Relaxed structures from a DFT study of Mo on Sc's site at the coherent twin boundary on (111) in Al3Sc (Pm-3m); a mirror twin

They can include metastable forms, forms that only their symmetry keeps from distorting, and reference structures, such as a clean host or a free molecule. Many lattices were held, and may come from another functional. Learned potentials proposed many of the starting structures, and made any amorphous part.

A periodic cell with the fault and a point defect at one site (126 Al, 1 Mo and 41 Sc atoms), relaxed in r2SCAN:
168
Lattice="8.668 -5.0045 0 0 10.0089 0 0 0 32.944" pbc="T T T"
Sc 5.779 -3.336 1.246
Al 1.443 -0.832 1.247
Al 4.336 -0.832 1.247
Al 7.222 -0.833 1.244
Al 0.001 1.666 1.247
Al 5.778 1.666 1.247
Al 1.447 4.171 1.247
Al 4.331 4.171 1.247
Al 7.225 4.171 1.244
Sc 0 6.673 1.246
Al 2.889 6.671 1.244
Sc 2.889 1.668 1.26
Al 7.22 -2.499 3.606
Sc 0.006 0.004 3.621
Al 2.889 0.007 3.625
Sc 5.772 0.004 3.621
Al 8.664 0.001 3.606
Al 1.45 2.499 3.625
Al 4.328 2.499 3.625
Al 7.226 2.505 3.606
Sc 2.889 4.997 3.621
Al 5.783 5.006 3.606
Al 1.446 7.503 3.606
Al 4.333 7.503 3.606
Al 7.242 -4.168 5.969
Al 5.767 -1.654 5.969
Sc 8.644 -1.654 5.969
Al 1.469 0.848 6.005
Al 4.309 0.848 6.005
Al 7.205 0.837 5.969
Al 2.889 3.308 6.005
Sc 5.802 3.35 5.969
Al 1.451 5.821 5.969
Al 4.327 5.821 5.969
Sc 2.889 8.313 5.969
Al 0.012 8.355 5.969
Sc 5.779 -3.336 8.291
Al 1.411 -0.76 8.291
Al 4.368 -0.76 8.291
Al 7.121 -0.775 8.291
Al 0.047 1.602 8.291
Al 5.731 1.602 8.291
Mo 2.889 1.668 8.291
Al 1.526 4.163 8.291
Al 4.253 4.163 8.291
Al 7.325 4.229 8.291
Al 2.889 6.555 8.291
Sc 0 6.673 8.291
Al 7.242 -4.168 10.613
Al 5.767 -1.654 10.613
Sc 8.644 -1.654 10.612
Al 1.469 0.848 10.577
Al 4.309 0.848 10.577
Al 7.205 0.837 10.613
Al 2.889 3.308 10.577
Sc 5.802 3.35 10.612
Al 1.451 5.821 10.613
Al 4.327 5.821 10.613
Sc 2.889 8.313 10.612
Al 0.012 8.355 10.613
Al 7.22 -2.499 12.975
Sc 0.006 0.004 12.961
Al 2.889 0.007 12.957
Sc 5.772 0.004 12.961
Al 8.664 0.001 12.975
Al 1.45 2.499 12.957
Al 4.328 2.499 12.957
Al 7.226 2.505 12.975
Sc 2.889 4.997 12.961
Al 5.783 5.006 12.975
Al 1.446 7.503 12.975
Al 4.333 7.503 12.975
Sc 5.779 -3.336 15.336
Al 1.443 -0.832 15.335
Al 4.336 -0.832 15.335
Al 7.222 -0.833 15.337
Al 0.001 1.666 15.335
Sc 2.889 1.668 15.322
Al 5.778 1.666 15.335
Al 1.447 4.171 15.335
Al 4.331 4.171 15.335
Al 7.225 4.171 15.337
Sc 0 6.673 15.336
Al 2.889 6.671 15.337
Al 7.225 -4.171 17.699
Sc 2.889 -1.668 17.697
Al 5.779 -1.667 17.699
Al 1.443 0.833 17.695
Al 4.336 0.833 17.695
Al 7.222 0.833 17.699
Sc 0 3.336 17.697
Al 2.889 3.338 17.695
Sc 5.779 3.336 17.697
Al 1.446 5.838 17.699
Al 4.333 5.838 17.699
Al 0 8.342 17.699
Al 4.332 -2.501 20.062
Al 7.225 -2.501 20.062
Sc 0 0 20.069
Al 2.889 -0.002 20.06
Sc 5.778 0 20.069
Al 1.443 2.503 20.06
Al 4.335 2.503 20.06
Al 7.221 2.504 20.062
Al 0 5.002 20.062
Sc 2.889 5.004 20.069
Al 5.779 5.002 20.062
Al 1.447 7.508 20.062
Sc 5.779 -3.336 22.434
Al 1.446 -0.835 22.416
Al 4.332 -0.835 22.416
Al 7.225 -0.835 22.416
Al 0 1.67 22.416
Sc 2.889 1.668 22.433
Al 5.779 1.67 22.416
Al 1.443 4.169 22.416
Al 4.335 4.169 22.416
Al 7.222 4.17 22.416
Sc 0 6.673 22.434
Al 2.889 6.674 22.416
Al 7.297 -4.213 24.763
Sc 2.889 -1.668 24.763
Al 5.779 -1.583 24.763
Al 1.37 0.791 24.763
Al 4.409 0.791 24.763
Al 7.149 0.791 24.763
Sc 0 3.336 24.763
Sc 5.779 3.336 24.763
Al 2.889 3.423 24.763
Al 1.519 5.796 24.763
Al 4.26 5.796 24.763
Al 0 8.426 24.763
Sc 5.779 -3.336 27.092
Al 1.446 -0.835 27.11
Al 4.332 -0.835 27.11
Al 7.225 -0.835 27.11
Al 0 1.67 27.11
Sc 2.889 1.668 27.093
Al 5.779 1.67 27.11
Al 1.443 4.169 27.11
Al 4.335 4.169 27.11
Al 7.222 4.17 27.11
Sc 0 6.673 27.092
Al 2.889 6.674 27.11
Al 4.332 -2.501 29.464
Al 7.225 -2.501 29.464
Sc 0 0 29.456
Al 2.889 -0.002 29.465
Sc 5.778 0 29.456
Al 1.443 2.503 29.465
Al 4.335 2.503 29.465
Al 7.221 2.504 29.464
Al 0 5.002 29.464
Sc 2.889 5.004 29.456
Al 5.779 5.002 29.464
Al 1.447 7.508 29.464
Al 7.225 -4.171 31.827
Sc 2.889 -1.668 31.828
Al 5.779 -1.667 31.827
Al 1.443 0.833 31.831
Al 4.336 0.833 31.831
Al 7.222 0.833 31.827
Sc 0 3.336 31.828
Al 2.889 3.338 31.831
Sc 5.779 3.336 31.828
Al 1.446 5.838 31.827
Al 4.333 5.838 31.827
Al 0 8.342 31.827

A periodic cell with the fault and a point defect at one site (126 Al, 1 Mo and 41 Sc atoms), relaxed in r2SCAN:
168
Lattice="8.668 -5.0045 0 0 10.0089 0 0 0 32.944" pbc="T T T"
Al 1.445 -0.831 1.246
Al 4.337 -0.836 1.246
Al 7.221 -0.836 1.246
Al 0.003 1.667 1.246
Sc 2.893 1.671 1.246
Sc 8.664 1.671 1.246
Al 1.444 4.174 1.246
Al 2.886 6.671 1.246
Sc 5.779 6.668 1.246
Al 5.779 1.675 1.251
Al 4.34 4.167 1.251
Al 7.217 4.167 1.251
Al 7.214 -2.51 3.613
Sc 0.006 0.003 3.607
Al 2.891 0.012 3.613
Sc 5.779 -0.007 3.607
Al 8.666 0.012 3.613
Al 1.456 2.498 3.613
Al 4.349 2.511 3.619
Al 7.208 2.511 3.619
Sc 2.883 5.008 3.607
Al 5.779 4.987 3.619
Al 1.433 7.502 3.613
Al 4.343 7.499 3.613
Mo 5.779 3.336 5.838
Al 5.779 -1.661 5.945
Al 1.439 0.831 5.945
Al 4.359 0.881 5.944
Al 7.198 0.881 5.944
Al 2.942 3.335 5.944
Al 8.615 3.335 5.944
Al 1.45 5.835 5.945
Al 4.362 5.794 5.944
Al 7.195 5.794 5.944
Sc 2.889 -1.668 5.976
Sc 0 3.336 5.976
Al 5.779 1.686 8.236
Al 4.349 4.162 8.236
Al 7.208 4.162 8.236
Al 8.64 -3.452 8.267
Sc 5.779 -3.298 8.288
Al 4.42 -0.752 8.267
Al 7.137 -0.752 8.267
Sc 2.856 1.649 8.288
Al 1.559 4.204 8.267
Al 2.917 6.557 8.267
Sc 0.033 6.654 8.288
Al 1.33 9.209 8.267
Sc 2.889 -1.668 10.579
Al 5.779 -1.653 10.632
Al 1.432 0.827 10.632
Al 4.326 0.841 10.632
Al 7.231 0.841 10.632
Sc 0 3.336 10.579
Al 2.891 3.326 10.632
Sc 5.779 3.336 10.638
Al 8.666 3.326 10.632
Al 1.457 5.831 10.632
Al 4.344 5.842 10.632
Al 7.214 5.842 10.632
Al 4.334 -2.501 12.975
Al 7.224 -2.501 12.975
Al 2.888 -0.001 12.975
Sc 5.779 0.006 12.976
Al 1.443 2.502 12.975
Al 4.33 2.5 12.99
Al 7.227 2.5 12.99
Al 0.001 5.003 12.975
Sc 2.895 5.001 12.976
Al 5.779 5.009 12.99
Sc 8.663 5.001 12.976
Al 1.446 7.506 12.975
Sc 5.779 -3.334 15.348
Al 1.442 -0.834 15.342
Al 4.335 -0.832 15.342
Al 7.222 -0.832 15.342
Al -0.001 1.666 15.342
Sc 2.887 1.667 15.348
Al 5.779 1.668 15.346
Al 1.447 4.171 15.342
Al 4.334 4.17 15.346
Al 7.223 4.17 15.346
Sc 0.002 6.672 15.348
Al 2.89 6.67 15.342
Al 7.223 -4.171 17.706
Sc 2.889 -1.668 17.7
Al 5.779 -1.666 17.706
Al 1.443 0.833 17.706
Al 4.334 0.835 17.706
Al 7.223 0.835 17.706
Sc 0 3.336 17.7
Al 2.89 3.336 17.706
Sc 5.779 3.336 17.706
Al 1.446 5.838 17.706
Al 4.334 5.838 17.706
Al -0.001 8.341 17.706
Al 4.333 -2.501 20.067
Al 7.224 -2.501 20.067
Sc 0 0 20.074
Al 2.889 -0.001 20.067
Sc 5.779 0 20.074
Al 1.443 2.502 20.067
Al 4.335 2.503 20.067
Al 7.223 2.503 20.067
Al 0 5.003 20.067
Sc 2.889 5.004 20.074
Al 5.779 5.004 20.067
Al 1.446 7.507 20.067
Sc 5.779 -3.336 22.437
Al 1.446 -0.835 22.42
Al 4.332 -0.835 22.42
Al 7.225 -0.835 22.42
Al 0 1.67 22.42
Sc 2.889 1.668 22.437
Al 5.779 1.669 22.421
Al 1.444 4.169 22.42
Al 4.335 4.17 22.421
Al 7.223 4.17 22.421
Sc 0 6.672 22.437
Al 2.89 6.674 22.42
Al 7.297 -4.213 24.766
Sc 2.889 -1.668 24.765
Al 5.779 -1.582 24.766
Al 1.37 0.791 24.766
Al 4.408 0.791 24.766
Al 7.149 0.791 24.766
Sc 0 3.336 24.765
Sc 5.779 3.336 24.765
Al 2.889 3.422 24.766
Al 1.519 5.796 24.766
Al 4.26 5.796 24.766
Al 0 8.426 24.766
Sc 5.779 -3.336 27.094
Al 1.446 -0.835 27.111
Al 4.333 -0.835 27.111
Al 7.224 -0.835 27.111
Al 0 1.669 27.111
Sc 2.889 1.668 27.094
Al 5.779 1.67 27.113
Al 1.444 4.17 27.111
Al 4.336 4.169 27.113
Al 7.221 4.169 27.113
Sc 0 6.672 27.094
Al 2.889 6.674 27.111
Al 4.333 -2.502 29.466
Al 7.224 -2.502 29.466
Sc 0 0 29.458
Al 2.889 -0.001 29.466
Sc 5.779 0 29.458
Al 1.444 2.502 29.466
Al 4.334 2.502 29.467
Al 7.223 2.502 29.467
Al 0 5.004 29.466
Sc 2.89 5.004 29.458
Al 5.779 5.005 29.467
Al 1.446 7.507 29.466
Al 7.222 -4.171 31.827
Sc 2.889 -1.668 31.833
Al 5.779 -1.668 31.827
Al 1.444 0.834 31.827
Al 4.334 0.835 31.827
Al 7.224 0.835 31.827
Sc 0 3.336 31.833
Al 2.89 3.335 31.827
Sc 5.779 3.336 31.836
Al 1.445 5.838 31.827
Al 4.335 5.838 31.827
Al -0.001 8.34 31.827

A periodic cell with the fault and a point defect at one site (126 Al, 1 Mo and 41 Sc atoms), relaxed in r2SCAN:
168
Lattice="8.668 -5.0045 0 0 10.0089 0 0 0 32.944" pbc="T T T"
Sc 5.764 -3.328 1.248
Sc 2.904 1.677 1.248
Sc 0 6.656 1.248
Al 1.421 -0.821 1.297
Al 4.321 -0.835 1.259
Al 7.231 -0.845 1.259
Al 0 1.641 1.297
Al 5.784 1.68 1.259
Al 1.437 4.16 1.259
Al 4.347 4.169 1.259
Al 7.247 4.184 1.297
Al 2.884 6.684 1.259
Al 4.333 -2.502 3.595
Al 7.245 -2.538 3.595
Mo 0 0 3.636
Al 2.848 -0.001 3.595
Sc 5.779 0 3.601
Al 1.423 2.467 3.595
Al 4.335 2.503 3.595
Al 7.243 2.539 3.595
Al 0 5.003 3.595
Sc 2.889 5.004 3.601
Al 5.82 5.003 3.595
Al 1.425 7.543 3.595
Al 7.234 -4.176 5.897
Al 5.781 -1.679 5.925
Al 1.434 0.828 5.897
Al 4.324 0.837 5.925
Al 7.231 0.841 5.925
Al 2.887 3.326 5.925
Al 1.437 5.846 5.925
Al 4.344 5.842 5.925
Al 0 8.353 5.897
Sc 2.902 -1.676 5.951
Sc 5.766 3.329 5.951
Sc 0 3.351 5.951
Sc 5.785 -3.34 8.266
Al 1.368 -0.79 8.26
Al 4.412 -0.793 8.271
Al 7.149 -0.787 8.271
Al 0 1.58 8.26
Al 5.775 1.58 8.271
Sc 2.883 1.665 8.266
Al 1.519 4.218 8.271
Al 4.256 4.211 8.271
Al 7.3 4.214 8.26
Al 2.893 6.585 8.271
Sc 0 6.68 8.266
Al 7.218 -4.167 10.616
Sc 2.889 -1.668 10.597
Al 5.779 -1.672 10.617
Al 1.45 0.837 10.616
Al 4.33 0.836 10.617
Al 7.227 0.837 10.617
Sc 0 3.336 10.597
Al 2.889 3.332 10.617
Sc 5.779 3.337 10.597
Al 1.441 5.841 10.617
Al 4.338 5.84 10.617
Al 0 8.335 10.616
Al 4.335 -2.503 12.972
Al 7.223 -2.503 12.971
Sc 0 0 12.958
Al 2.889 0.001 12.971
Sc 5.779 0 12.961
Al 1.445 2.501 12.971
Al 4.333 2.502 12.972
Al 7.225 2.502 12.971
Al 0 5.006 12.972
Sc 2.889 5.004 12.961
Al 5.779 5.006 12.971
Al 1.443 7.507 12.971
Sc 5.778 -3.336 15.338
Al 1.443 -0.833 15.334
Al 4.335 -0.834 15.335
Al 7.223 -0.833 15.335
Al 0 1.666 15.334
Sc 2.89 1.668 15.338
Al 5.778 1.667 15.335
Al 1.445 4.171 15.335
Al 4.333 4.171 15.335
Al 7.225 4.171 15.334
Sc 0 6.672 15.338
Al 2.89 6.672 15.335
Al 7.225 -4.171 17.7
Sc 2.889 -1.668 17.697
Al 5.779 -1.667 17.7
Al 1.443 0.833 17.7
Al 4.335 0.833 17.7
Al 7.222 0.833 17.7
Sc 0 3.336 17.697
Al 2.889 3.338 17.7
Sc 5.779 3.336 17.697
Al 1.446 5.838 17.7
Al 4.333 5.838 17.7
Al 0 8.342 17.7
Al 4.332 -2.501 20.065
Al 7.225 -2.501 20.066
Sc 0 0 20.074
Al 2.89 -0.002 20.066
Sc 5.779 0 20.074
Al 1.443 2.504 20.066
Al 4.336 2.503 20.065
Al 7.221 2.503 20.066
Al 0 5.002 20.065
Sc 2.889 5.004 20.074
Al 5.778 5.002 20.066
Al 1.447 7.508 20.066
Sc 5.779 -3.336 22.44
Al 1.447 -0.835 22.423
Al 4.332 -0.835 22.422
Al 7.225 -0.835 22.422
Al 0 1.671 22.423
Sc 2.889 1.668 22.44
Al 5.779 1.671 22.422
Al 1.443 4.169 22.422
Al 4.336 4.169 22.422
Al 7.221 4.169 22.423
Sc 0 6.673 22.44
Al 2.889 6.675 22.422
Al 7.296 -4.213 24.774
Sc 2.889 -1.668 24.772
Al 5.778 -1.583 24.773
Al 1.372 0.792 24.774
Al 4.408 0.792 24.773
Al 7.15 0.791 24.773
Sc 0 3.335 24.772
Sc 5.779 3.337 24.772
Al 2.89 3.421 24.773
Al 1.518 5.796 24.773
Al 4.26 5.797 24.773
Al 0 8.425 24.774
Sc 5.778 -3.336 27.105
Al 1.448 -0.836 27.125
Al 4.332 -0.835 27.121
Al 7.225 -0.835 27.121
Al 0 1.672 27.125
Sc 2.89 1.668 27.105
Al 5.779 1.67 27.121
Al 1.443 4.169 27.121
Al 4.336 4.169 27.121
Al 7.22 4.169 27.125
Sc 0 6.672 27.105
Al 2.889 6.675 27.121
Al 4.331 -2.501 29.475
Al 7.226 -2.5 29.476
Sc 0 0 29.486
Al 2.89 -0.003 29.476
Sc 5.779 0 29.472
Al 1.442 2.504 29.476
Al 4.337 2.504 29.475
Al 7.22 2.504 29.476
Al 0 5.001 29.475
Sc 2.889 5.004 29.472
Al 5.778 5.001 29.476
Al 1.448 7.508 29.476
Sc 2.881 -1.663 31.846
Al 5.775 -1.667 31.838
Al 4.336 0.836 31.838
Al 7.224 0.831 31.838
Sc 0 3.327 31.846
Al 2.893 3.337 31.838
Sc 5.787 3.341 31.846
Al 1.444 5.835 31.838
Al 4.332 5.841 31.838
Al 7.229 -4.174 31.854
Al 1.439 0.831 31.854
Al 0 8.348 31.854

A periodic cell with the fault and a point defect at one site (126 Al, 1 Mo and 41 Sc atoms), relaxed in r2SCAN:
168
Lattice="8.668 -5.0045 0 0 10.0089 0 0 0 32.944" pbc="T T T"
Sc 5.779 -3.336 1.232
Al 1.465 -0.797 1.234
Al 4.314 -0.797 1.234
Al 7.222 -0.833 1.235
Al 0.043 1.667 1.234
Mo 2.889 1.668 1.231
Al 5.736 1.667 1.234
Al 1.467 4.134 1.234
Al 4.312 4.134 1.234
Al 7.225 4.171 1.235
Sc 0 6.673 1.232
Al 2.889 6.671 1.235
Al 2.889 0.026 3.543
Al 1.467 2.489 3.543
Al 4.311 2.489 3.543
Al 4.327 -2.493 3.575
Al 7.235 -2.501 3.575
Sc 5.792 -0.008 3.593
Al 7.212 2.504 3.575
Al 0.005 4.994 3.575
Sc 2.889 5.02 3.593
Al 5.774 4.994 3.575
Sc 8.654 4.997 3.593
Al 1.452 7.516 3.575
Sc 2.889 -1.663 5.946
Al 5.781 -1.669 5.934
Al 1.452 0.838 5.917
Al 4.326 0.838 5.917
Al 7.225 0.833 5.934
Sc 0.005 3.333 5.946
Al 2.889 3.328 5.917
Sc 5.774 3.333 5.946
Al 8.666 3.335 5.934
Al 1.445 5.841 5.934
Al 4.334 5.841 5.934
Al 7.221 5.837 5.934
Sc 5.779 -3.336 8.278
Al 1.373 -0.792 8.279
Al 4.406 -0.792 8.279
Al 7.149 -0.791 8.28
Al 0.001 1.585 8.279
Al 5.778 1.585 8.279
Sc 2.889 1.668 8.264
Al 1.518 4.211 8.279
Al 4.261 4.211 8.279
Al 7.297 4.213 8.28
Al 2.889 6.587 8.28
Sc 0 6.673 8.278
Al 7.223 -4.169 10.626
Sc 2.889 -1.669 10.612
Al 5.778 -1.669 10.626
Al 1.446 0.835 10.626
Al 4.332 0.835 10.626
Al 7.224 0.835 10.626
Sc 0 3.337 10.612
Al 2.889 3.335 10.626
Sc 5.779 3.337 10.612
Al 1.443 5.839 10.626
Al 4.335 5.839 10.626
Al 0.001 8.34 10.626
Al 4.335 -2.503 12.983
Al 7.222 -2.503 12.983
Sc 0 0 12.975
Al 2.889 0.003 12.98
Sc 5.778 0 12.975
Al 1.447 2.501 12.98
Al 4.331 2.501 12.98
Al 7.224 2.502 12.983
Al 0 5.005 12.983
Sc 2.889 5.004 12.975
Al 5.779 5.005 12.983
Al 1.444 7.506 12.983
Sc 5.779 -3.336 15.347
Al 1.444 -0.834 15.345
Al 4.335 -0.834 15.345
Al 7.223 -0.834 15.344
Al 0 1.667 15.345
Sc 2.889 1.668 15.348
Al 5.779 1.667 15.345
Al 1.446 4.171 15.345
Al 4.333 4.171 15.345
Al 7.224 4.171 15.344
Sc 0 6.673 15.347
Al 2.889 6.672 15.344
Al 7.224 -4.171 17.707
Sc 2.889 -1.668 17.705
Al 5.779 -1.667 17.707
Al 1.443 0.833 17.707
Al 4.335 0.833 17.707
Al 7.222 0.833 17.707
Sc 0 3.336 17.705
Al 2.889 3.338 17.707
Sc 5.779 3.336 17.705
Al 1.446 5.838 17.707
Al 4.333 5.838 17.707
Al 0 8.342 17.707
Al 4.332 -2.502 20.07
Al 7.225 -2.501 20.07
Sc 0.001 0 20.078
Al 2.889 -0.002 20.069
Sc 5.778 0 20.078
Al 1.443 2.503 20.069
Al 4.336 2.503 20.069
Al 7.222 2.504 20.07
Al 0 5.002 20.07
Sc 2.889 5.004 20.078
Al 5.779 5.002 20.07
Al 1.447 7.507 20.07
Sc 5.779 -3.336 22.444
Al 1.447 -0.835 22.424
Al 4.332 -0.835 22.424
Al 7.224 -0.834 22.423
Al 0 1.671 22.424
Sc 2.889 1.668 22.436
Al 5.778 1.671 22.424
Al 1.443 4.169 22.424
Al 4.336 4.169 22.424
Al 7.223 4.17 22.423
Sc 0 6.673 22.444
Al 2.889 6.673 22.423
Al 7.299 -4.212 24.771
Sc 8.666 -1.667 24.77
Al 5.777 -1.581 24.771
Al 1.376 0.794 24.774
Al 4.403 0.794 24.774
Al 7.147 0.792 24.771
Sc 5.78 3.337 24.77
Al 2.889 3.416 24.774
Al 1.519 5.794 24.771
Al 4.26 5.794 24.771
Sc 2.889 8.339 24.77
Al 0.002 8.428 24.771
Sc 5.779 -3.336 27.104
Al 1.446 -0.833 27.118
Al 4.333 -0.833 27.118
Al 7.224 -0.835 27.117
Al 0.001 1.669 27.118
Sc 2.889 1.668 27.122
Al 5.777 1.669 27.118
Al 1.445 4.169 27.118
Al 4.334 4.169 27.118
Al 7.222 4.17 27.117
Sc 0 6.673 27.104
Al 2.889 6.674 27.117
Al 7.224 -2.499 29.473
Sc 0.005 0.003 29.468
Al 2.889 0.006 29.488
Sc 5.774 0.003 29.468
Al 8.666 -0.002 29.473
Al 1.45 2.499 29.488
Al 4.329 2.499 29.488
Al 7.223 2.505 29.473
Sc 2.889 4.999 29.468
Al 5.781 5.002 29.473
Al 1.448 7.506 29.473
Al 4.331 7.506 29.473
Al 7.238 -4.174 31.838
Al 5.775 -1.654 31.838
Sc 8.656 -1.661 31.83
Al 7.209 0.83 31.838
Sc 5.791 3.343 31.83
Al 1.455 5.828 31.838
Al 4.324 5.828 31.838
Sc 2.889 8.327 31.83
Al 0.004 8.355 31.838
Al 1.465 0.846 31.868
Al 4.314 0.846 31.868
Al 2.889 3.313 31.868
